Relaxed surfaces of PdCu6 (R-3m)

Miller indices refer to the conventional cell with roughly a = 4.1 Å, c = 17.8 Å. A slab's termination, or an adsorbate's site, needn't be the most stable one. Unless it was free, the lattice is the bulk crystal's, which may come from another functional.

A (10-17) slab with CO added as an adsorbate (1 C, 48 Cu, 1 O and 8 Pd atoms), relaxed in RPBE with the first 28 atoms held:
58
Lattice="8.3641 0 0 -2.091 10.3639 0 0 0 20.6781" pbc="T T F"
Pd 2.091 5.889 5.9
Pd 6.273 5.889 5.9
Cu 0 7.429 5.887
Cu 4.182 7.429 5.887
Cu 2.091 0.184 6.029
Cu 6.273 0.184 6.029
Cu 0 1.603 5.992
Cu 4.182 1.603 5.992
Cu 0 4.345 5.957
Cu 4.182 4.345 5.957
Cu 2.091 2.96 6.059
Cu 6.273 2.96 6.059
Cu 2.091 8.921 6.07
Cu 6.273 8.921 6.07
Cu 0 0.136 7.988
Cu 4.182 0.136 7.988
Cu 0 5.906 7.981
Cu 4.182 5.906 7.981
Cu 2.091 7.309 8.042
Cu 6.273 7.309 8.042
Pd 0 8.894 7.993
Pd 4.182 8.894 7.993
Cu 0 3.052 8.065
Cu 4.182 3.052 8.065
Cu 2.091 4.477 8.066
Cu 6.273 4.477 8.066
Cu 2.091 1.542 8.172
Cu 6.273 1.542 8.172
Cu 2.307 8.892 10.019
Cu 6.478 8.87 10.02
Cu 2.36 3.114 10.138
Cu 6.502 3.109 10.135
Cu 2.327 5.933 10.135
Cu 6.529 5.947 10.118
Cu 0.235 7.384 10.095
Cu 4.407 7.366 10.106
Pd 4.421 1.512 10.183
Pd 0.251 1.566 10.206
Cu 0.248 4.488 10.181
Cu 4.427 4.524 10.178
Cu 0.214 10.291 10.156
Cu 4.431 10.298 10.181
Cu 2.562 1.413 12.112
Cu 6.719 1.508 12.123
Cu 2.587 7.477 12.121
Cu 6.756 7.467 12.124
Cu 0.483 6.124 12.179
Cu 4.662 6.056 12.198
Cu 0.485 8.85 12.162
Cu 4.674 8.823 12.169
Cu -1.629 10.247 12.151
Cu 2.589 10.233 12.165
Cu 4.66 2.998 12.261
Pd 6.767 4.524 12.27
Cu 0.5 2.924 12.403
Pd 2.544 4.518 12.395
C 1.561 3.721 13.948
O 1.506 3.657 15.114

A (10-17) slab with CO added as an adsorbate (1 C, 48 Cu, 1 O and 8 Pd atoms), relaxed in RPBE with the first 28 atoms held:
58
Lattice="8.3641 0 0 -2.091 10.3639 0 0 0 20.6781" pbc="T T F"
Pd 2.091 5.889 5.9
Pd 6.273 5.889 5.9
Cu 0 7.429 5.887
Cu 4.182 7.429 5.887
Cu 2.091 0.184 6.029
Cu 6.273 0.184 6.029
Cu 0 1.603 5.992
Cu 4.182 1.603 5.992
Cu 0 4.345 5.957
Cu 4.182 4.345 5.957
Cu 2.091 2.96 6.059
Cu 6.273 2.96 6.059
Cu 2.091 8.921 6.07
Cu 6.273 8.921 6.07
Cu 0 0.136 7.988
Cu 4.182 0.136 7.988
Cu 0 5.906 7.981
Cu 4.182 5.906 7.981
Cu 2.091 7.309 8.042
Cu 6.273 7.309 8.042
Pd 0 8.894 7.993
Pd 4.182 8.894 7.993
Cu 0 3.052 8.065
Cu 4.182 3.052 8.065
Cu 2.091 4.477 8.066
Cu 6.273 4.477 8.066
Cu 2.091 1.542 8.172
Cu 6.273 1.542 8.172
Cu 1.88 8.876 10.022
Cu 6.082 8.868 10.025
Cu 1.852 3.1 10.108
Cu 1.865 5.923 10.144
Cu 6.037 5.941 10.11
Cu -0.216 7.359 10.105
Cu 3.961 7.375 10.097
Pd -0.226 1.52 10.187
Pd 3.962 1.527 10.178
Cu 6.044 3.106 10.154
Cu -0.232 4.508 10.169
Cu 3.943 4.487 10.191
Cu -0.218 10.316 10.201
Cu 3.964 10.276 10.171
Cu 5.839 1.453 12.118
Cu 5.789 7.441 12.128
Cu 1.591 7.463 12.126
Cu 1.623 1.521 12.19
Cu -0.471 6.038 12.194
Cu 3.674 6.097 12.189
Cu -0.492 8.816 12.164
Cu 3.695 8.819 12.169
Cu 1.609 10.231 12.153
Cu 5.8 10.224 12.152
Cu -0.535 3.003 12.267
Pd 5.759 4.547 12.277
Cu 3.737 2.907 12.362
Pd 1.626 4.457 12.379
C 2.197 3.002 13.716
O 2.139 2.847 14.884

A (10-17) slab with CO added as an adsorbate (1 C, 48 Cu, 1 O and 8 Pd atoms), relaxed in RPBE with the first 28 atoms held:
58
Lattice="8.3641 0 0 -2.091 10.3639 0 0 0 20.6781" pbc="T T F"
Pd 2.091 5.889 5.9
Pd 6.273 5.889 5.9
Cu 0 7.429 5.887
Cu 4.182 7.429 5.887
Cu 2.091 0.184 6.029
Cu 6.273 0.184 6.029
Cu 0 1.603 5.992
Cu 4.182 1.603 5.992
Cu 0 4.345 5.957
Cu 4.182 4.345 5.957
Cu 2.091 2.96 6.059
Cu 6.273 2.96 6.059
Cu 2.091 8.921 6.07
Cu 6.273 8.921 6.07
Cu 0 0.136 7.988
Cu 4.182 0.136 7.988
Cu 0 5.906 7.981
Cu 4.182 5.906 7.981
Cu 2.091 7.309 8.042
Cu 6.273 7.309 8.042
Pd 0 8.894 7.993
Pd 4.182 8.894 7.993
Cu 0 3.052 8.065
Cu 4.182 3.052 8.065
Cu 2.091 4.477 8.066
Cu 6.273 4.477 8.066
Cu 2.091 1.542 8.172
Cu 6.273 1.542 8.172
Cu 2.249 8.87 10.012
Cu 6.445 8.898 10.008
Cu 2.282 3.095 10.14
Cu 2.284 5.966 10.117
Cu 0.158 7.368 10.097
Cu 4.386 7.377 10.114
Pd 0.171 1.524 10.169
Pd 4.395 1.532 10.182
Cu 6.471 3.154 10.183
Cu 0.214 4.514 10.204
Cu 4.365 4.517 10.168
Cu 6.471 5.897 10.151
Cu 0.191 10.306 10.173
Cu 4.358 10.278 10.168
Cu 2.477 1.485 12.121
Cu 6.628 1.456 12.106
Cu 2.515 7.481 12.128
Cu 6.675 7.495 12.098
Cu 0.415 6.123 12.201
Cu 4.587 6.074 12.195
Cu 0.408 8.835 12.161
Cu 4.594 8.854 12.18
Cu 2.481 10.235 12.151
Cu -1.685 10.26 12.158
Cu 0.404 2.937 12.28
Cu 4.568 3.003 12.264
Pd 2.469 4.536 12.264
Pd 6.698 4.529 12.469
C 6.683 4.482 14.385
O 6.675 4.464 15.539

A (10-17) slab (48 Cu and 8 Pd atoms), relaxed in RPBE with the first 28 atoms held:
56
Lattice="8.3641 0 0 -2.091 10.3639 0 0 0 20.6781" pbc="T T F"
Pd 2.091 5.889 5.9
Pd 6.273 5.889 5.9
Cu 0 7.429 5.887
Cu 4.182 7.429 5.887
Cu 2.091 0.184 6.029
Cu 6.273 0.184 6.029
Cu 0 1.603 5.992
Cu 4.182 1.603 5.992
Cu 0 4.345 5.957
Cu 4.182 4.345 5.957
Cu 2.091 2.96 6.059
Cu 6.273 2.96 6.059
Cu 2.091 8.921 6.07
Cu 6.273 8.921 6.07
Cu 0 0.136 7.988
Cu 4.182 0.136 7.988
Cu 0 5.906 7.981
Cu 4.182 5.906 7.981
Cu 2.091 7.309 8.042
Cu 6.273 7.309 8.042
Pd 0 8.894 7.993
Pd 4.182 8.894 7.993
Cu 0 3.052 8.065
Cu 4.182 3.052 8.065
Cu 2.091 4.477 8.066
Cu 6.273 4.477 8.066
Cu 2.091 1.542 8.172
Cu 6.273 1.542 8.172
Cu 2.265 8.875 10.021
Cu 6.45 8.881 10.023
Cu 2.293 3.107 10.141
Cu 6.476 3.109 10.141
Cu 6.475 5.945 10.114
Cu 2.293 5.951 10.118
Cu 0.188 7.372 10.107
Cu 4.376 7.373 10.112
Pd 0.199 1.523 10.18
Pd 4.385 1.525 10.185
Cu 0.212 4.515 10.188
Cu 4.388 4.516 10.182
Cu 0.197 10.292 10.184
Cu 4.375 10.288 10.182
Cu 2.468 1.495 12.124
Cu 6.645 1.491 12.122
Cu 2.512 7.466 12.131
Cu 6.689 7.459 12.126
Cu 0.418 6.08 12.212
Cu 4.595 6.069 12.213
Cu 0.413 8.825 12.177
Cu 4.6 8.831 12.18
Cu -1.686 10.249 12.164
Cu 2.493 10.239 12.16
Cu 0.4 2.986 12.284
Cu 4.585 3.001 12.281
Pd 2.494 4.53 12.28
Pd 6.685 4.535 12.274
